Relaxed point defects in Ag2BeSiS4 (I-4)

Each is one defect in a periodic cell, named by the atoms that it adds and removes. Nearby atoms may have rearranged, and its site needn't be the most stable one. Unless it was free, the lattice is the bulk crystal's, which may come from another functional.

S in place of one Be atom (Ag12Be5S25Si6, charge +2), loosely relaxed in r2SCAN:
48
Lattice="-8.4421 2.814 -4.8256 -2.814 8.4421 4.8256 2.814 8.4421 -4.8256" pbc="T T T"
Si -2.808 11.195 -7.226
Ag -5.646 8.589 -7.016
S -7.107 12.597 -6.333
S -6.98 6.649 -6.021
S -4.208 10.315 -5.947
Ag -2.888 8.5 -4.936
Be -5.626 5.605 -4.76
Be -5.631 16.868 -4.764
S -6.542 11.882 -4.328
S -1.072 9.808 -3.719
S -4.795 12.767 -3.693
S -6.662 4.187 -3.619
S -4.512 6.975 -3.578
S 1.073 7.018 -3.64
S -6.771 15.555 -3.555
S -6.859 9.532 -3.433
Ag -8.27 5.834 -2.553
Si -0.064 8.391 -2.503
Ag -2.867 11.261 -2.544
Ag -2.742 5.585 -2.363
Si -5.559 8.307 -2.3
Ag -8.487 11.214 -2.261
Si -5.743 14.211 -2.283
S -1.504 13.005 -1.303
S -1.363 1.739 -1.214
S -4.182 3.819 -1.205
S -1.348 7.401 -1.155
S -4.178 9.511 -1.207
S -4.215 15.156 -1.167
S -9.884 9.416 -1.133
S -7.02 13.016 -1.099
S -6.958 7.307 -1.019
Be -2.782 2.776 -0.063
Ag -0.032 5.504 -0.065
Ag -5.485 5.535 -0.003
Be -2.765 8.482 -0.005
Ag -5.582 11.226 0.034
Ag -11.219 11.264 0.006
Ag -0.051 11.411 -0.014
Be -2.814 14.044 0.016
S -1.782 4.198 1.178
S -3.84 7.055 1.188
S -7.364 9.847 1.156
S -1.689 9.848 1.188
S -3.832 12.637 1.188
Si -2.818 5.62 2.397
Ag -5.628 8.453 2.389
Si -2.766 11.237 2.405

S in place of one Be atom (Ag12Be5S25Si6, charge -2), loosely relaxed in r2SCAN:
48
Lattice="-8.4421 2.814 -4.8256 -2.814 8.4421 4.8256 2.814 8.4421 -4.8256" pbc="T T T"
Ag -5.655 11.314 -9.591
Ag -5.549 8.469 -7.236
Ag -5.556 13.796 -7.184
S -4.132 10.311 -6.227
S -7.036 6.753 -6.011
S -7.102 12.254 -5.945
Ag -2.957 8.527 -4.971
Ag -8.271 14.279 -5.007
Be -5.532 5.686 -4.866
Be -0.072 11.24 -4.788
Ag -2.79 14.005 -4.789
S -6.06 9.572 -3.942
S -6.541 4.209 -3.78
S -1.151 9.838 -3.669
S -6.521 15.595 -3.67
S -4.338 6.85 -3.604
S 1.033 7.096 -3.572
S -4.593 12.73 -3.638
Ag -8.073 12.21 -3.106
S -7.881 9.84 -2.942
Si -5.504 2.754 -2.567
Si -5.46 8.24 -2.453
Si -5.422 14.207 -2.459
Si -0.041 8.539 -2.384
Ag -2.97 11.25 -2.43
Si -0.031 14.033 -2.344
Ag -2.674 5.554 -2.224
S -6.967 7.254 -1.289
S -1.403 1.83 -1.164
S -4.184 3.828 -1.23
S -1.432 7.455 -1.176
S -4.198 9.371 -1.15
S -1.514 13.026 -1.177
S -6.877 13.22 -1.229
S -4.114 15.295 -1.164
S -9.968 9.47 -1.098
Ag -5.486 11.358 -0.271
Be -8.326 8.47 -0.155
Ag -0.295 5.505 -0.054
Be -2.805 14.175 0.034
Be -2.812 8.418 0.062
S -7.211 9.907 0.956
S -1.888 9.991 1.114
S -3.841 6.98 1.198
S -3.88 12.736 1.18
S -1.839 4.091 1.336
Ag -5.558 8.537 2.336
Si -2.839 11.338 2.419

S in place of one Be atom (Ag12Be5S25Si6, charge -4), loosely relaxed in r2SCAN:
48
Lattice="-8.4421 2.814 -4.8256 -2.814 8.4421 4.8256 2.814 8.4421 -4.8256" pbc="T T T"
Ag -5.637 11.241 -9.627
Ag -5.648 8.498 -7.141
Ag -5.649 14.01 -7.122
S -7.031 12.158 -6.159
S -7.04 6.564 -6.01
S -4.111 10.265 -6.039
Ag -8.072 14.217 -5.151
Ag -2.88 8.313 -5.009
Be -5.552 5.491 -4.869
Ag -2.872 13.808 -4.643
S -6.655 4.171 -3.654
S 1.024 7.018 -3.666
S -6.684 9.725 -3.747
S -1.141 9.844 -3.739
S -4.698 7.017 -3.617
S -4.724 12.625 -3.603
S -6.545 15.75 -3.529
S -7.817 13.181 -2.874
Ag -2.854 11.396 -2.564
Si -5.574 2.741 -2.461
Ag -2.77 5.625 -2.539
Si -5.787 8.386 -2.487
Si -0.037 8.494 -2.496
Si -5.872 13.934 -2.387
Ag -8.004 10.947 -2.029
S -4.221 9.348 -1.36
S -4.152 3.877 -1.286
S -1.438 7.365 -1.289
S -4.09 15.153 -1.321
S -1.411 1.772 -1.184
S -9.855 9.474 -1.21
S -1.337 13 -1.189
S -7.034 7.314 -1.113
Ag -5.388 11.158 -0.319
S -6.397 13.349 -0.317
Ag 0.01 5.586 -0.096
Be -2.933 8.325 -0.094
Be -2.805 14.121 -0.079
Be -2.85 2.805 -0.041
Be -8.349 8.48 0.021
S -7.246 9.955 1.032
S -3.909 6.907 1.113
S -2.01 9.683 1.101
S -1.752 4.192 1.155
S -3.717 12.635 1.168
Si -2.776 11.159 2.333
Si -2.794 5.6 2.373
Ag -5.6 8.489 2.406

S in place of one Be atom (Ag12Be5S25Si6, charge +1, atomic moments summing to 0.7 μB), loosely relaxed in r2SCAN:
48
Lattice="-8.4421 2.814 -4.8256 -2.814 8.4421 4.8256 2.814 8.4421 -4.8256" pbc="T T T"
Si -2.8 11.186 -7.243
Ag -5.628 8.603 -7.05
S -7.15 12.722 -6.339
S -6.974 6.668 -6.017
S -4.201 10.331 -5.967
Ag -2.953 8.459 -4.908
Be -5.615 5.604 -4.767
Ag -2.625 13.91 -4.78
Be -5.625 16.833 -4.761
S -6.537 11.852 -4.45
S -6.648 4.17 -3.655
S -1.103 9.814 -3.738
S -4.812 12.743 -3.713
S 1.058 7.051 -3.638
S -6.789 15.538 -3.572
S -4.523 6.943 -3.544
S -6.847 9.5 -3.352
Ag -8.199 5.858 -2.599
Si -0.052 8.453 -2.502
Ag -2.891 11.255 -2.539
Ag -2.684 5.637 -2.353
Ag -8.459 11.212 -2.284
Si -5.748 14.189 -2.318
Si -5.582 8.259 -2.248
S -4.154 3.821 -1.253
S -1.542 13.047 -1.32
S -1.362 1.746 -1.196
S -4.17 9.473 -1.191
S -4.238 15.16 -1.192
S -1.29 7.431 -1.12
S -9.866 9.402 -1.145
S -7.019 13.016 -1.11
S -6.944 7.243 -0.939
Be -2.806 2.775 -0.057
Ag -0.02 5.49 -0.004
Be -2.754 8.476 0.009
Ag -11.216 11.24 -0.008
Ag -5.566 11.222 0.006
Ag -0.165 11.458 0.021
Be -2.839 14.085 0.007
S -7.36 9.838 1.139
S -1.808 4.187 1.18
S -3.818 7.063 1.19
S -1.704 9.849 1.222
S -3.826 12.645 1.188
Si -2.818 5.62 2.395
Ag -5.613 8.465 2.38
Si -2.769 11.254 2.428

S in place of one Be atom (Ag12Be5S25Si6, charge -1, atomic moments summing to 0.7 μB), loosely relaxed in r2SCAN:
48
Lattice="-8.4421 2.814 -4.8256 -2.814 8.4421 4.8256 2.814 8.4421 -4.8256" pbc="T T T"
Ag -5.662 11.316 -9.587
Ag -5.55 8.486 -7.209
Ag -5.563 13.776 -7.176
S -4.136 10.315 -6.196
S -7.026 6.739 -6.017
S -7.112 12.246 -5.923
Ag -2.925 8.538 -4.974
Ag -8.272 14.318 -5.043
Be -5.553 5.641 -4.876
Be -0.048 11.25 -4.798
Ag -2.8 14.009 -4.796
S -6.09 9.595 -3.894
S -6.559 4.2 -3.76
S -1.13 9.849 -3.665
S -4.607 12.715 -3.657
S -4.36 6.858 -3.644
S 1.038 7.093 -3.572
S -6.547 15.577 -3.645
Ag -8.019 12.259 -3.191
S -7.87 9.889 -2.977
Si -5.51 2.755 -2.55
Ag -2.949 11.267 -2.464
Si -5.429 14.182 -2.453
Si -5.44 8.191 -2.408
Si -0.035 8.533 -2.389
Si -0.03 14.053 -2.346
Ag -2.699 5.57 -2.246
S -6.996 7.274 -1.289
S -1.401 1.822 -1.172
S -4.18 3.834 -1.228
S -1.429 7.435 -1.18
S -4.183 9.373 -1.175
S -1.517 13.038 -1.199
S -6.886 13.158 -1.232
S -4.135 15.277 -1.158
S -9.96 9.483 -1.097
Ag -5.464 11.335 -0.209
Be -8.362 8.465 -0.104
Ag -0.259 5.518 -0.049
Be -2.804 14.175 0.032
Be -2.81 8.41 0.06
S -7.227 9.898 0.971
S -1.883 9.989 1.096
S -3.849 6.989 1.192
S -3.873 12.739 1.188
S -1.805 4.12 1.331
Ag -5.573 8.526 2.343
Si -2.839 11.327 2.414

S in place of one Be atom (Ag12Be5S25Si6, charge -3, atomic moments summing to 0.7 μB), loosely relaxed in r2SCAN:
48
Lattice="-8.4421 2.814 -4.8256 -2.814 8.4421 4.8256 2.814 8.4421 -4.8256" pbc="T T T"
Ag -5.644 11.283 -9.594
Ag -5.583 8.491 -7.175
Ag -5.608 13.953 -7.17
S -4.137 10.294 -6.069
S -7.089 12.251 -6.071
S -7.014 6.625 -6.002
Ag -2.918 8.368 -5.015
Ag -8.38 14.084 -4.913
Be -5.552 5.548 -4.839
Ag -8.442 8.448 -4.792
Ag -2.851 13.919 -4.706
S -6.516 9.723 -3.834
S -1.124 9.832 -3.754
S -6.624 4.18 -3.678
S -4.617 6.998 -3.597
S 1.039 7.052 -3.635
S -4.636 12.639 -3.638
S -6.577 15.632 -3.614
Ag -8.43 10.69 -2.651
S -7.712 13.018 -2.659
Ag -2.838 11.332 -2.559
Si -5.566 2.744 -2.467
Ag -2.762 5.622 -2.525
Si -5.721 8.397 -2.487
Si -0.027 8.521 -2.464
Si -5.725 13.953 -2.419
Si -0.001 14.03 -2.436
S -4.155 3.875 -1.278
S -1.416 7.375 -1.26
S -4.193 9.38 -1.334
S -4.119 15.196 -1.3
S -1.393 1.785 -1.197
S -7.04 7.342 -1.174
S -9.9 9.463 -1.167
S -1.39 13.012 -1.191
S -6.449 13.27 -0.426
Be -2.889 8.349 -0.099
Ag -5.354 11.089 -0.1
Be -2.805 14.164 -0.07
Be -2.846 2.812 -0.038
Be -8.362 8.458 0.007
S -7.272 9.91 1.046
S -3.872 6.948 1.128
S -1.961 9.785 1.077
S -1.756 4.183 1.186
S -3.734 12.684 1.19
Ag -5.576 8.491 2.379
Si -2.769 11.226 2.376

S in place of one Si atom (Ag12Be6S25Si5, charge +2), loosely relaxed in r2SCAN:
48
Lattice="-8.4421 2.814 -4.8256 -2.814 8.4421 4.8256 2.814 8.4421 -4.8256" pbc="T T T"
Ag -5.645 11.294 -9.62
Ag -5.68 8.563 -7.25
S -7.023 6.739 -6.066
S -7.053 12.335 -6.053
S -4.232 10.277 -6.025
Ag -2.78 8.505 -4.857
Be -5.75 11.21 -4.888
Be -5.645 5.752 -4.845
S -6.578 4.199 -3.763
S -4.54 7.074 -3.671
S 0.966 7.069 -3.72
S -1.062 9.862 -3.667
S -6.7 9.856 -3.608
S -4.583 12.715 -3.621
S -6.666 15.417 -3.592
Ag -8.375 5.558 -2.505
Si -5.589 2.843 -2.432
Ag -2.798 5.646 -2.414
Si -5.605 8.443 -2.42
Si -0.048 8.451 -2.424
Ag -8.565 11.12 -2.391
Ag -2.813 11.189 -2.355
S -5.62 14.041 -2.429
Si 0.016 14.022 -2.393
S -7.012 13.014 -1.268
S -1.392 1.789 -1.174
S -4.215 3.897 -1.187
S -7.009 7.342 -1.228
S -1.418 7.393 -1.189
S -4.241 9.492 -1.154
S -1.436 12.978 -1.201
S -4.253 15.13 -1.196
S -9.896 9.389 -1.037
Be -2.804 2.836 -0.007
Ag -5.567 5.628 0.014
Ag -0.026 5.63 0.021
Be -8.331 8.421 -0.035
Be -2.806 8.436 0.008
Ag -5.687 11.244 0.025
Ag -0.028 11.284 0.026
Be -2.816 13.978 0.015
S -1.742 4.202 1.209
S -3.828 7.018 1.235
S -7.366 9.805 1.239
S -1.747 9.833 1.215
S -3.889 12.629 1.176
Ag -5.551 8.443 2.438
Si -2.809 11.254 2.412

S in place of one Si atom (Ag12Be6S25Si5, charge +1, atomic moments summing to 0.7 μB), loosely relaxed in r2SCAN:
48
Lattice="-8.4421 2.814 -4.8256 -2.814 8.4421 4.8256 2.814 8.4421 -4.8256" pbc="T T T"
Ag -5.532 8.466 -7.132
S -7.023 6.699 -6.039
S -4.196 10.271 -5.963
S -7.051 12.344 -6.019
Be -5.744 11.208 -4.883
Be -5.643 5.677 -4.85
Ag -2.821 8.478 -4.78
Ag 2.773 8.49 -4.795
Ag -2.798 14.054 -4.808
S -6.614 4.19 -3.708
S -6.784 15.396 -3.743
S -4.569 7.028 -3.646
S 1.128 7.03 -3.553
S -6.711 9.827 -3.643
S -1.024 9.866 -3.647
S -4.644 12.684 -3.636
Ag -8.383 5.568 -2.478
Ag -2.77 5.62 -2.452
S -5.703 14.036 -2.479
Si -5.597 2.819 -2.417
Si -5.634 8.427 -2.429
Si 0.005 8.452 -2.42
Ag -8.557 11.133 -2.438
Ag -2.802 11.204 -2.36
S -7.098 12.927 -1.272
S -1.396 1.801 -1.191
S -4.215 3.89 -1.19
S -7.033 7.359 -1.204
S -1.413 7.408 -1.218
S -4.256 9.498 -1.192
S -1.456 13.04 -1.243
S -9.898 9.442 -1.105
S -4.034 15.336 -0.992
Ag -0.145 11.248 -0.09
Be -2.803 2.837 -0.008
Ag -0.047 5.622 -0.021
Be -8.397 8.431 -0.034
Be -2.819 8.443 -0.037
Ag -5.664 11.252 0.073
Be -2.743 14.107 0.054
S -1.739 4.205 1.205
S -3.83 7.018 1.159
S -7.383 9.799 1.229
S -1.776 9.825 1.193
S -3.835 12.661 1.151
Si -2.806 5.609 2.397
Ag -5.51 8.443 2.427
Si -2.805 11.265 2.397

Ag in place of one S atom (Ag13Be6S23Si6, charge +1), loosely relaxed in r2SCAN:
48
Lattice="-8.4421 2.814 -4.8256 -2.814 8.4421 4.8256 2.814 8.4421 -4.8256" pbc="T T T"
Ag -5.624 14.081 -7.161
Ag -5.524 8.591 -7.101
S -7.13 12.292 -6.057
S -7.041 6.722 -6.048
S -4.119 10.392 -5.775
Be -6.05 10.795 -5.248
Be -5.652 5.639 -4.891
Ag -2.869 8.321 -4.819
Ag 2.762 8.461 -4.842
Ag -8.435 14.193 -4.802
Be -5.692 16.925 -4.792
Ag -4.48 12.387 -4.001
S -6.725 4.25 -3.65
S -1.076 9.832 -3.749
S -4.645 7.032 -3.636
S 1.064 7.014 -3.602
S -6.81 9.844 -3.624
S -6.696 15.535 -3.586
Ag -2.807 5.632 -2.452
Si -0.07 8.441 -2.494
Si -5.541 14.025 -2.511
Si -5.627 2.908 -2.436
Si -5.679 8.448 -2.442
Ag -8.506 11.372 -2.352
Ag -2.83 16.911 -2.358
Ag -2.617 11.141 -2.217
S -1.403 1.814 -1.219
S -4.224 3.921 -1.174
S -7.07 7.438 -1.153
S -1.47 7.428 -1.243
S -9.861 9.533 -1.192
S -4.286 9.545 -1.23
S -7.013 13.06 -1.217
S -1.436 13.077 -1.241
S -4.223 15.143 -1.201
Ag -5.442 5.824 -0.191
Ag -0.111 5.613 -0.075
Be -2.794 2.838 -0.018
Be -2.831 8.503 -0.034
Ag -5.704 11.276 -0.011
Be -2.834 14.098 -0.022
S -1.769 9.91 1.133
S -3.882 12.673 1.137
S -1.775 4.217 1.217
S -3.831 7.121 1.212
S -7.44 9.882 1.247
Si -2.804 5.67 2.394
Si -2.816 11.302 2.371

Ag in place of one S atom (Ag13Be6S23Si6, charge +3), loosely relaxed in r2SCAN:
48
Lattice="-8.4421 2.814 -4.8256 -2.814 8.4421 4.8256 2.814 8.4421 -4.8256" pbc="T T T"
Ag -5.611 14.021 -7.187
Ag -5.547 8.5 -7.138
S -7.009 6.707 -6.017
S -7.086 12.299 -6.038
S -4.136 10.29 -5.805
Be -5.999 10.821 -5.206
Be -5.651 5.624 -4.835
Ag 2.78 8.461 -4.809
Be -5.667 16.907 -4.799
Ag -2.813 8.374 -4.679
Ag -4.407 12.523 -3.864
S -1.006 9.808 -3.725
S -6.72 15.468 -3.651
S -6.694 4.207 -3.63
S -4.582 6.992 -3.587
S 1.094 6.984 -3.62
S -6.756 9.884 -3.586
Si -0.013 8.392 -2.47
Si -5.623 2.837 -2.413
Si -5.64 8.455 -2.431
Si -5.655 14.149 -2.355
Ag -2.782 5.576 -2.332
Ag -8.545 11.294 -2.315
Ag -2.568 11.067 -2.179
S -1.487 13.068 -1.316
S -1.367 1.794 -1.213
S -7.062 7.419 -1.193
S -1.423 7.412 -1.212
S -9.89 9.491 -1.166
S -4.26 9.551 -1.201
S -7.018 12.993 -1.191
S -4.223 15.18 -1.165
S -4.242 3.845 -1.122
Ag -5.384 5.842 -0.363
Ag -0.049 5.618 -0.071
Ag -0.067 11.356 -0.078
Be -2.741 2.825 -0.017
Be -2.798 8.499 -0.009
Be -2.828 14.069 0.01
Ag -5.677 11.254 0.081
S -1.729 4.211 1.209
S -3.833 7.101 1.179
S -1.717 9.89 1.159
S -3.867 12.66 1.168
S -7.417 9.826 1.26
Si -2.802 5.656 2.359
Si -2.787 11.281 2.384
Ag -5.583 8.454 2.461

Ag in place of one S atom (Ag13Be6S23Si6, charge -1), loosely relaxed in r2SCAN:
48
Lattice="-8.4421 2.814 -4.8256 -2.814 8.4421 4.8256 2.814 8.4421 -4.8256" pbc="T T T"
Ag -5.951 8.289 -7.343
Si -2.798 11.16 -7.282
Ag -5.761 13.953 -7.052
S -4.223 9.929 -6.314
S -7.114 6.631 -5.912
S -6.946 12.117 -5.818
Ag -8.354 14.124 -4.948
Be -5.618 5.614 -4.787
Be -5.261 10.824 -4.786
Be 0.034 11.233 -4.751
Ag -2.827 8.556 -4.678
Ag -4.548 12.801 -3.893
S 1.044 7.114 -3.661
S -6.66 4.224 -3.556
S -4.581 7.003 -3.56
S -6.65 9.712 -3.64
S -6.797 15.696 -3.631
S -0.966 9.947 -3.427
Ag -3.346 10.736 -3.024
Ag -8.248 11.384 -2.456
Si -5.537 14.363 -2.454
Si -0.002 14.089 -2.365
Ag -2.875 16.897 -2.38
Ag -2.846 5.549 -2.343
Si -5.68 8.352 -2.332
Si 0.053 8.451 -2.317
S -9.779 9.575 -1.279
S -1.414 1.752 -1.185
S -1.438 7.397 -1.192
S -1.465 13.049 -1.249
S -7.008 13.218 -1.232
S -4.235 3.739 -1.147
S -7.103 7.312 -1.127
S -4.309 9.42 -1.076
S -4.248 15.334 -0.984
Ag -5.301 5.77 -0.256
Ag -5.595 11.44 -0.184
Ag -0.064 5.657 0.032
Be -8.485 8.512 0.008
Be -2.784 8.464 0.046
Ag -11.181 11.274 0.004
Be -2.81 14.144 -0.019
S -7.295 9.912 1.068
S -1.751 4.23 1.24
S -1.736 9.904 1.174
S -3.838 12.695 1.202
S -3.829 7.094 1.254
Si -2.827 11.252 2.417

Ag in place of one S atom (Ag13Be6S23Si6, charge -3), loosely relaxed in r2SCAN:
48
Lattice="-8.4421 2.814 -4.8256 -2.814 8.4421 4.8256 2.814 8.4421 -4.8256" pbc="T T T"
Ag -6.001 8.371 -7.268
Ag -6.299 13.367 -7.174
S -4.258 10.081 -6.269
S -7.178 6.673 -5.913
Ag -8.275 14.273 -4.963
S -6.811 12.191 -4.929
Be -5.77 5.659 -4.638
Ag -3.172 8.458 -4.642
Be -5.297 10.753 -4.615
Ag -2.76 13.617 -4.331
S -1.088 9.827 -3.973
S 1.089 7.06 -3.826
S -6.827 4.243 -3.532
S -6.646 9.455 -3.541
S -6.781 15.846 -3.535
S -4.606 6.859 -3.381
Ag -4.977 12.576 -3.362
Ag -3.049 10.924 -3.029
Si 0.289 8.775 -2.658
Si -5.619 2.82 -2.466
Ag -7.9 11.562 -2.545
Ag -2.507 5.712 -2.358
Si -5.622 14.49 -2.305
Si -5.691 8.199 -2.145
S -9.695 9.558 -1.382
S -1.433 1.763 -1.333
S -4.191 3.938 -1.324
S -1.245 7.653 -1.346
S -1.389 13.037 -1.322
S -4.252 9.384 -1.077
S -7.084 13.385 -1.009
S -4.22 15.454 -0.992
S -7.067 7.171 -0.921
Ag -5.542 11.458 -0.559
Be -2.86 2.843 -0.127
Ag -0.206 5.772 -0.109
Be -2.778 14.141 -0.123
Be -8.425 8.517 -0.008
Be -2.671 8.468 -0.032
S -7.318 10.024 1.028
S -3.737 6.992 1.085
S -3.811 12.662 1.067
S -1.711 4.137 1.187
S -1.676 9.905 1.186
Ag -5.629 8.394 2.234
Si -2.809 11.259 2.342
Si -2.722 5.623 2.374
Ag -2.727 8.42 4.665

Ag in place of one S atom (Ag13Be6S23Si6, charge +2, atomic moments summing to 0.7 μB), relaxed in r2SCAN:
48
Lattice="-8.4421 2.814 -4.8256 -2.814 8.4421 4.8256 2.814 8.4421 -4.8256" pbc="T T T"
Ag -5.617 14.049 -7.175
Ag -5.533 8.52 -7.128
S -7.018 6.703 -6.022
S -7.098 12.292 -6.038
S -4.129 10.32 -5.793
Be -6.003 10.827 -5.192
Be -5.64 5.621 -4.855
Ag 2.781 8.456 -4.831
Be -5.667 16.903 -4.792
Ag -2.823 8.351 -4.729
Ag -4.401 12.446 -3.914
S -1.024 9.806 -3.725
S -6.701 4.219 -3.632
S -4.6 7.005 -3.605
S 1.091 6.992 -3.608
S -6.771 9.859 -3.593
S -6.696 15.488 -3.619
Si -0.027 8.4 -2.468
Si -5.623 2.856 -2.421
Ag -2.794 5.585 -2.362
Si -5.644 8.448 -2.429
Si -5.592 14.07 -2.427
Ag -2.798 16.885 -2.356
Ag -8.526 11.325 -2.323
Ag -2.562 11.075 -2.167
S -1.46 13.069 -1.272
S -1.381 1.793 -1.215
S -7.053 7.418 -1.173
S -1.438 7.409 -1.217
S -9.866 9.498 -1.173
S -4.263 9.54 -1.199
S -7.012 13.015 -1.198
S -4.223 15.153 -1.171
S -4.233 3.863 -1.136
Ag -5.38 5.837 -0.292
Ag -0.061 5.613 -0.057
Be -2.758 2.819 -0.012
Be -2.803 8.494 -0.01
Ag -5.684 11.262 0.047
Ag -0.025 11.362 -0.03
Be -2.827 14.08 0.006
S -1.748 4.208 1.212
S -3.824 7.107 1.208
S -1.733 9.896 1.155
S -3.871 12.663 1.163
S -7.421 9.842 1.256
Si -2.795 5.652 2.383
Si -2.796 11.286 2.383

Ag in place of one S atom (Ag13Be6S23Si6, charge -2, atomic moments summing to 0.5 μB), loosely relaxed in r2SCAN:
48
Lattice="-8.4421 2.814 -4.8256 -2.814 8.4421 4.8256 2.814 8.4421 -4.8256" pbc="T T T"
Ag -5.948 8.309 -7.307
Ag -5.713 14.054 -6.899
S -4.181 9.969 -6.273
S -7.142 6.633 -5.937
S -6.958 12.093 -5.88
Be -5.443 10.785 -4.884
Ag -8.277 14.129 -4.831
Be -5.726 5.65 -4.677
Ag -2.947 8.503 -4.61
Ag -2.569 13.343 -4.028
S 1.085 7.086 -3.719
Ag -5.052 12.63 -3.714
S -6.732 9.611 -3.65
S -0.997 9.93 -3.576
S -6.764 15.808 -3.602
S -6.748 4.233 -3.514
S -4.655 6.989 -3.478
Ag -3.289 10.872 -3.029
Ag -7.726 11.841 -2.876
Ag -2.767 5.569 -2.452
Si 0.051 8.47 -2.451
Si -5.591 2.78 -2.447
Si -5.579 14.435 -2.368
Si -5.741 8.337 -2.258
S -9.716 9.623 -1.392
S -1.437 7.424 -1.285
S -1.406 1.728 -1.247
S -4.168 3.828 -1.232
S -1.37 13.066 -1.226
S -4.29 9.467 -1.137
S -7.023 13.367 -1.028
S -4.201 15.419 -0.999
S -7.033 7.309 -0.941
Ag -5.615 11.444 -0.264
Be -8.469 8.571 -0.051
Ag -11.139 11.241 -0.08
Be -2.775 14.15 -0.069
Be -2.78 2.804 -0.019
Ag -0.158 5.641 -0.049
Be -2.804 8.443 -0.02
S -3.843 6.985 1.113
S -7.307 9.975 1.05
S -3.795 12.669 1.121
S -1.726 4.173 1.248
S -1.724 9.842 1.172
Ag -5.634 8.431 2.292
Si -2.757 5.675 2.418
Si -2.814 11.229 2.367

Be in place of one S atom (Ag12Be7S23Si6, charge +2), loosely relaxed in r2SCAN:
48
Lattice="-8.4421 2.814 -4.8256 -2.814 8.4421 4.8256 2.814 8.4421 -4.8256" pbc="T T T"
Ag -5.727 8.369 -7.311
S -4.128 9.98 -6.147
S -6.998 6.655 -5.996
S -6.832 12.251 -5.973
Be -5.699 10.732 -5.168
Be -5.506 5.596 -4.894
Be -5.998 13.812 -4.877
Ag -2.732 8.431 -4.691
Ag -3.713 13.136 -4.175
S -6.561 15.436 -3.785
S -6.61 4.184 -3.715
S -4.476 6.955 -3.62
S 1.081 7.129 -3.643
S -6.618 9.784 -3.642
S -1.037 9.907 -3.567
Ag -8.396 11.261 -2.459
Si -5.379 14.028 -2.491
Si -5.591 2.805 -2.438
Ag -8.161 5.71 -2.371
Si -5.535 8.369 -2.437
Si -0.03 8.46 -2.417
Ag -2.895 5.504 -2.197
Ag -2.701 11.24 -2.162
S -6.891 13.011 -1.359
S -1.469 13.161 -1.256
S -1.498 1.85 -1.21
S -4.198 9.506 -1.213
S -9.844 9.555 -1.203
S -4.182 15.228 -1.215
S -6.887 7.393 -1.074
S -1.333 7.416 -1.138
S -4.504 3.924 -0.927
Ag -0.035 0.104 -0.082
Be -8.328 8.594 -0.111
Be -2.853 2.896 0.036
Ag -0.028 5.561 0.049
Be -2.818 8.434 -0.003
Ag -5.53 11.34 -0.028
Be -2.84 14.173 0.02
Ag -0.329 11.641 0.324
S -3.868 6.932 1.016
S -7.274 9.902 1.19
S -1.802 9.856 1.229
S -1.723 4.161 1.307
S -3.863 12.765 1.251
Si -2.782 5.702 2.35
Ag -5.464 8.39 2.335
Si -2.848 11.295 2.435

Be in place of one S atom (Ag12Be7S23Si6, charge +4), loosely relaxed in r2SCAN:
48
Lattice="-8.4421 2.814 -4.8256 -2.814 8.4421 4.8256 2.814 8.4421 -4.8256" pbc="T T T"
Ag -5.457 8.247 -7.196
S -6.991 12.252 -6.095
Be -7.131 14.254 -6.129
S -4.133 10.081 -6.017
S -7.024 6.714 -5.915
Be -5.766 10.844 -5.155
Ag -2.791 8.079 -5.12
Be -5.629 5.583 -4.771
Ag 2.695 8.333 -4.735
Be -0.043 11.085 -4.711
Ag -8.525 8.291 -4.6
S -6.514 15.252 -4.023
S -6.61 4.039 -3.718
S -1.134 9.583 -3.715
S -4.498 6.974 -3.586
S -6.622 9.885 -3.62
S 1.076 6.888 -3.513
Ag -7.753 5.758 -2.471
Si -5.453 8.513 -2.455
Ag -8.421 11.241 -2.474
Si -5.546 2.765 -2.385
Si -0.067 8.288 -2.412
Si 0 14.16 -2.298
Ag -2.828 5.588 -2.167
Ag -2.457 11.09 -2.22
Si -5.953 14.563 -2.05
S -4.024 15.024 -1.469
S -4.122 9.574 -1.186
S -7.027 13.027 -1.198
S -1.564 13.121 -1.226
S -6.884 7.564 -1.143
S -9.828 9.568 -1.135
S -1.344 1.786 -1.005
S -4.242 3.768 -1.011
S -1.345 7.337 -1.014
Ag -5.358 5.795 -0.291
Be -2.759 8.49 0.034
Be -8.373 8.585 -0.034
Ag -5.605 11.231 0.035
Be -2.89 14.029 0.16
Ag -0.416 11.72 0.425
S -3.782 7.047 1.209
S -7.308 9.809 1.246
S -1.775 9.875 1.326
S -3.957 12.653 1.295
S -1.802 3.976 1.662
Ag -5.423 8.602 2.414
Si -2.848 11.295 2.528

Be in place of one S atom (Ag12Be7S23Si6, charge -2), loosely relaxed in r2SCAN:
48
Lattice="-8.4421 2.814 -4.8256 -2.814 8.4421 4.8256 2.814 8.4421 -4.8256" pbc="T T T"
Ag -5.827 8.336 -7.306
Si -2.771 11.213 -7.227
Ag -5.659 14.02 -6.92
S -4.23 10.053 -6.179
S -7.106 6.632 -5.952
S -6.968 12.164 -5.82
Ag -8.336 14.163 -4.903
Be -5.465 11.018 -4.76
Be -5.683 5.611 -4.717
Ag -2.883 8.544 -4.674
Ag -2.984 13.987 -4.224
Be -4.826 12.732 -3.786
S 1.075 7.08 -3.69
S -6.691 9.713 -3.627
S -0.986 9.9 -3.603
S -6.703 15.633 -3.607
S -6.715 4.212 -3.525
S -4.613 7.002 -3.549
Ag -3.118 11.356 -3.326
Si -5.623 14.115 -2.469
Ag -2.775 5.576 -2.433
Si 0.068 8.48 -2.404
Ag -8.271 11.367 -2.406
Ag -2.867 16.692 -2.449
Si -5.639 8.405 -2.33
S -1.411 1.707 -1.274
S -1.403 7.411 -1.256
S -9.759 9.525 -1.271
S -4.168 9.548 -1.27
S -4.176 3.844 -1.212
S -1.392 13.062 -1.234
S -7.097 13.155 -1.096
S -6.968 7.354 -1.032
S -4.332 15.198 -1.023
Ag -5.603 11.337 -0.183
Be -2.764 8.497 -0.061
Be -2.802 14.126 -0.06
Be -2.78 2.796 -0.04
Ag -0.071 5.647 -0.007
Be -8.427 8.485 0.019
Ag -11.171 11.265 -0.047
S -3.753 7.043 1.122
S -7.315 9.892 1.14
S -1.697 9.878 1.143
S -3.803 12.651 1.147
S -1.71 4.164 1.236
Si -2.77 5.634 2.4
Si -2.8 11.225 2.375
